Relaxed point defects in In6WO12 (R-3)

Each is one defect in a periodic cell, named by the atoms that it adds and removes. Nearby atoms may have rearranged, and its site needn't be the most stable one. Unless it was free, the lattice is the bulk crystal's, which may come from another functional.

Zn in place of one In atom (In23O48W4Zn, charge -1), loosely relaxed in r2SCAN:
76
Lattice="-4.7584 8.2417 0 4.7584 8.2417 0 0 5.4945 -11.9359" pbc="T T T"
W -4.745 13.738 -11.934
In 0.864 8.931 -11.734
In -2.208 11.263 -11.739
In 1.356 12.771 -11.727
O -1.14 9.35 -11.383
O 1.981 10.824 -11.38
O -0.853 12.793 -11.386
O 0.914 6.8 -10.852
O -4.082 12.273 -10.878
O 3.153 13.884 -10.871
O -0.897 15.154 -10.04
O 1.579 16.353 -10.048
O -0.701 17.939 -10.018
O 0.829 9.186 -9.503
O -1.985 11.171 -9.509
O 1.133 12.633 -9.491
In -1.402 9.203 -9.144
In 2.201 10.702 -9.132
In -0.867 13.043 -9.11
W -0.025 16.465 -8.971
In 1.247 7.289 -8.682
In -3.883 11.68 -8.741
In 2.557 14.006 -8.736
O -0.91 7.332 -8.356
O 3.635 12.084 -8.421
O -2.784 13.599 -8.396
O 0.68 15.054 -7.904
O -1.624 16.607 -7.906
O 0.944 17.806 -7.931
O -0.915 9.902 -7.136
O 1.641 10.811 -7.014
O -0.598 12.613 -6.96
O 1.038 7.147 -6.468
O -3.876 11.913 -6.507
O 2.757 13.844 -6.538
Zn -0.914 7.299 -6.169
In 3.401 11.924 -6.163
In -2.56 13.498 -6.153
W -0.016 10.978 -5.962
In 2.481 8.537 -5.775
In -3.388 9.964 -5.807
In 0.848 14.387 -5.8
O -2.657 8.048 -5.481
O 3.917 10.008 -5.427
O -1.151 14.905 -5.41
O 0.698 9.606 -4.869
O -1.588 11.124 -4.895
O 0.965 12.337 -4.902
O -0.89 4.158 -4.054
O 1.65 5.296 -4.005
O -0.639 6.906 -4.044
O -3.611 9.862 -3.563
O 2.76 8.413 -3.511
O 0.86 14.705 -3.534
In -2.511 7.977 -3.266
In 3.91 10.302 -3.185
In -1.338 14.714 -3.184
W -0.006 5.5 -2.997
In 0.873 8.945 -2.777
In -2.245 11.295 -2.796
In 1.343 12.773 -2.804
O -1.133 9.344 -2.447
O 2.008 10.84 -2.424
O -0.848 12.795 -2.425
O 0.659 3.98 -1.916
O -1.595 5.61 -1.917
O 0.932 6.79 -1.908
O -3.162 8.098 -1.078
O 4.087 9.696 -1.059
O -0.938 15.167 -1.05
O 0.858 9.184 -0.558
O -1.988 11.139 -0.548
O 1.13 12.64 -0.55
In -1.348 9.196 -0.22
In 2.216 10.719 -0.206
In -0.873 13.047 -0.196

Zn in place of one In atom (In23O48W4Zn, charge +1), loosely relaxed in r2SCAN:
76
Lattice="-4.7584 8.2417 0 4.7584 8.2417 0 0 5.4945 -11.9359" pbc="T T T"
In 0.878 8.947 -11.724
In -2.258 11.346 -11.719
In 1.301 12.8 -11.721
O -1.149 9.398 -11.401
O 2.008 10.859 -11.433
O -0.883 12.813 -11.367
O 0.982 6.849 -10.98
O 3.151 13.943 -10.872
O -4.121 12.334 -10.816
O -1.062 15.156 -9.965
O 1.564 16.381 -9.977
O -0.744 17.871 -10.041
O 0.871 9.212 -9.547
O -2.018 11.181 -9.455
O 1.131 12.662 -9.524
In -1.299 9.226 -9.182
In 2.21 10.76 -9.21
In -0.87 13.088 -9.082
In 1.441 7.261 -8.955
W -0.036 16.498 -8.92
In 2.58 14.024 -8.758
In -3.89 11.74 -8.694
O -0.732 7.303 -8.411
O 3.621 12.092 -8.418
O -2.813 13.638 -8.218
O 0.654 15.023 -7.927
O -1.728 16.524 -7.815
O 0.761 17.783 -7.83
O -0.909 9.732 -7.094
O 1.598 10.815 -7.111
O -0.585 12.534 -7.004
O 2.736 13.9 -6.583
O -3.937 11.875 -6.485
Zn -1.101 7.492 -6.427
In 3.362 11.966 -6.168
W 0.05 10.929 -6.033
In -2.472 13.252 -6.029
In 0.819 14.374 -5.824
In 2.503 8.473 -5.718
In -3.429 9.964 -5.734
O 0.694 6.977 -5.649
O -2.674 8.048 -5.391
O 3.854 10.041 -5.392
O -1.224 14.833 -5.441
O -1.606 11.16 -4.989
O 1.018 12.322 -4.971
O 0.758 9.655 -4.873
O 0.045 7.016 -4.304
O -0.884 4.247 -4.081
O 1.765 5.079 -3.891
O 0.783 14.702 -3.604
O 2.766 8.371 -3.496
O -3.626 9.911 -3.51
In -2.607 7.945 -3.172
In 3.87 10.267 -3.197
In -1.34 14.668 -3.185
W 0.092 5.406 -2.944
In -2.111 11.244 -2.874
In 1.387 12.792 -2.878
In 0.87 8.918 -2.773
O -1.145 9.272 -2.478
O 2.008 10.852 -2.431
O -0.767 12.76 -2.431
O -1.623 5.945 -2.236
O 0.91 6.786 -1.899
O 0.518 4.026 -1.838
O -3.172 8.039 -1.051
O 4.06 9.687 -1.072
O -0.921 15.157 -1.068
O -2.004 11.167 -0.641
O 1.189 12.718 -0.591
O 0.822 9.225 -0.541
In -1.415 9.219 -0.193
In 2.198 10.751 -0.202
In -0.852 13.015 -0.228
W 4.711 8.226 -0.035

Zn in place of one In atom (In23O48W4Zn, charge +3, atomic moments summing to 1.8 μB), loosely relaxed in r2SCAN:
76
Lattice="-4.7584 8.2417 0 4.7584 8.2417 0 0 5.4945 -11.9359" pbc="T T T"
W 4.686 13.72 -11.836
In 0.932 8.868 -11.659
In -2.262 11.366 -11.72
In 1.323 12.737 -11.7
O -1.08 9.416 -11.453
O 2.028 10.81 -11.411
O -0.807 12.771 -11.333
O 0.947 6.783 -10.841
O 3.123 13.905 -10.833
O 0.531 20.474 -10.801
O 1.647 16.385 -9.985
O -0.629 17.909 -10.017
O -0.93 15.155 -9.911
O 0.877 9.155 -9.485
O -2.04 11.14 -9.495
O 1.138 12.568 -9.472
In -1.314 9.208 -9.206
In 2.238 10.68 -9.152
In -0.856 12.981 -9.099
W 0.039 16.518 -8.905
In 1.489 7.256 -8.772
In -3.924 11.692 -8.7
In 2.514 13.972 -8.744
O -0.791 7.236 -8.456
O -2.745 13.539 -8.351
O 3.575 12.058 -8.342
O 0.745 15.042 -7.873
O -1.57 16.647 -7.857
O 0.898 17.806 -7.774
O -0.958 9.792 -7.123
O 1.597 10.665 -6.992
O -0.533 12.541 -6.941
Zn -0.722 7.101 -6.531
O 1.13 7.172 -6.53
O -4.007 12.017 -6.479
O 2.762 13.903 -6.503
In -2.53 13.413 -6.157
In 3.296 11.936 -6.101
W -0.013 10.85 -6.006
In 0.731 14.164 -5.887
O -2.626 8.125 -5.763
In 2.529 8.533 -5.77
In -3.479 10.169 -5.694
O -1.194 14.843 -5.422
O 3.883 10.056 -5.338
O 1.12 12.231 -4.951
O -1.595 7.917 -4.905
O -1.674 11.259 -4.94
O 0.531 9.566 -4.778
O 1.436 5.579 -4.095
O -0.844 4.198 -4.008
O 0.851 14.733 -3.71
O 2.731 8.395 -3.54
O -3.562 9.763 -3.526
In -1.319 14.724 -3.207
In 3.918 10.187 -3.142
In 1.375 12.781 -2.881
W 0.126 5.292 -2.84
In -2.654 7.86 -2.828
In -2.02 11.101 -2.789
In 0.924 8.977 -2.669
O -0.848 12.8 -2.49
O -1.11 9.205 -2.352
O 2.055 10.852 -2.4
O -1.618 5.891 -2.231
O 0.795 3.944 -1.881
O 0.822 6.819 -1.948
O -0.903 15.214 -1.097
O 4.191 9.696 -1.041
O -3.066 7.937 -0.814
O -1.929 11.129 -0.558
O 1.192 12.73 -0.637
O 0.916 9.196 -0.488
In 2.234 10.786 -0.19
In -0.826 13.06 -0.217
In -1.302 9.208 -0.078

Zn in place of one In atom (In23O48W4Zn, atomic moments summing to 0.9 μB), loosely relaxed in r2SCAN:
76
Lattice="-4.7584 8.2417 0 4.7584 8.2417 0 0 5.4945 -11.9359" pbc="T T T"
W -4.748 13.742 -11.925
In -2.208 11.282 -11.767
In 0.865 8.914 -11.719
In 1.376 12.774 -11.737
O -1.133 9.368 -11.4
O 1.973 10.814 -11.385
O -0.839 12.789 -11.4
O -4.099 12.266 -10.887
O 0.914 6.798 -10.826
O 3.167 13.922 -10.838
O -0.868 15.15 -10.044
O 1.621 16.354 -10.018
O -0.703 17.923 -10.02
O 0.813 9.179 -9.485
O -1.995 11.179 -9.527
O 1.142 12.634 -9.501
In -1.399 9.223 -9.137
In 2.191 10.711 -9.144
In -0.861 13.034 -9.13
W -0.021 16.464 -8.961
In -3.887 11.679 -8.751
In 1.271 7.282 -8.684
In 2.55 14.011 -8.722
O 3.632 12.083 -8.422
O -2.772 13.596 -8.387
O -0.905 7.353 -8.229
O 0.698 15.065 -7.892
O -1.634 16.572 -7.899
O 0.919 17.809 -7.922
O -0.965 9.944 -7.131
O 1.644 10.776 -7.013
O -0.546 12.628 -6.974
O 1.029 7.113 -6.45
O -3.867 11.905 -6.514
O 2.76 13.825 -6.527
In 3.423 11.906 -6.176
In -2.511 13.443 -6.161
Zn -0.886 7.257 -6.111
W -0.002 10.977 -5.967
In 2.491 8.539 -5.776
In -3.356 9.961 -5.812
In 0.837 14.365 -5.811
O -2.622 8.029 -5.487
O 3.937 9.999 -5.429
O -1.166 14.902 -5.426
O 0.679 9.582 -4.884
O -1.591 11.169 -4.902
O 0.962 12.321 -4.896
O -0.874 4.15 -4.061
O -0.642 6.91 -4.13
O 1.638 5.335 -4.036
O -3.59 9.844 -3.566
O 0.834 14.706 -3.562
O 2.758 8.414 -3.522
In -2.495 7.928 -3.239
In 3.92 10.276 -3.195
In -1.335 14.724 -3.182
W 0.038 5.459 -3.01
In 0.885 8.963 -2.776
In -2.2 11.246 -2.795
In 1.338 12.774 -2.81
O -1.125 9.32 -2.443
O 2.025 10.845 -2.429
O -0.867 12.804 -2.423
O -1.628 5.697 -2
O 0.659 4.013 -1.926
O 0.895 6.801 -1.939
O -3.168 8.091 -1.061
O 4.114 9.719 -1.054
O -0.995 15.193 -1.031
O 0.875 9.186 -0.56
O -2.001 11.13 -0.559
O 1.136 12.649 -0.564
In -1.333 9.193 -0.214
In 2.222 10.725 -0.201
In -0.872 13.048 -0.196

Zn in place of one In atom (In23O48W4Zn, charge +2, atomic moments summing to 0.9 μB), loosely relaxed in r2SCAN:
76
Lattice="-4.7584 8.2417 0 4.7584 8.2417 0 0 5.4945 -11.9359" pbc="T T T"
In 0.878 8.915 -11.69
In -2.266 11.345 -11.682
In 1.313 12.789 -11.746
O 1.991 10.848 -11.459
O -1.157 9.39 -11.376
O -0.862 12.8 -11.397
O 0.955 6.836 -10.949
O 3.15 13.944 -10.857
O -4.121 12.315 -10.821
O -1.073 15.163 -9.967
O 1.551 16.352 -9.993
O -0.735 17.891 -10.033
O 0.883 9.215 -9.533
O 1.136 12.666 -9.538
O -2.009 11.191 -9.448
In -1.276 9.246 -9.187
In 2.225 10.762 -9.222
In -0.863 13.104 -9.086
In 1.459 7.258 -8.93
W 0 16.5 -8.94
In 2.569 14.023 -8.755
In -3.884 11.758 -8.699
O -0.75 7.319 -8.409
O 3.627 12.105 -8.413
O -2.798 13.636 -8.203
O 0.609 15.015 -7.91
O -1.749 16.567 -7.822
O 0.789 17.757 -7.824
O -0.93 9.711 -7.07
O 1.616 10.835 -7.114
O -0.563 12.504 -7.024
O 2.718 13.928 -6.581
Zn -1.206 7.6 -6.504
O -3.917 11.857 -6.499
In 3.395 12 -6.191
W 0.089 10.918 -6.041
In -2.416 13.172 -6.029
In 2.593 8.523 -5.754
In 0.795 14.384 -5.809
O 0.61 6.864 -5.65
In -3.424 9.967 -5.715
O -2.711 8.04 -5.355
O 3.883 10.097 -5.371
O -1.284 14.821 -5.443
O -1.58 11.171 -4.991
O 0.993 12.307 -4.955
O 0.786 9.577 -4.931
O 0.025 6.994 -4.446
O -0.87 4.289 -4.131
O 1.724 5.051 -3.872
O 0.72 14.707 -3.603
O 2.777 8.389 -3.531
O -3.609 9.932 -3.489
In 3.89 10.246 -3.172
In -1.402 14.674 -3.156
In -2.652 7.936 -3.13
W 0.072 5.323 -2.91
In -2.055 11.203 -2.876
In 1.356 12.819 -2.871
In 0.904 8.978 -2.774
O -1.121 9.249 -2.503
O 2.027 10.888 -2.448
O -0.786 12.766 -2.418
O -1.622 6.005 -2.313
O 0.935 6.807 -2.041
O 0.381 3.988 -1.774
O 4.052 9.68 -1.065
O -0.953 15.162 -1.053
O -3.176 8.056 -1.031
O 0.846 9.216 -0.557
O -2.019 11.151 -0.65
O 1.196 12.724 -0.598
In -1.409 9.209 -0.196
In 2.212 10.757 -0.218
In -0.855 13.009 -0.225
W 4.694 8.222 -0.008
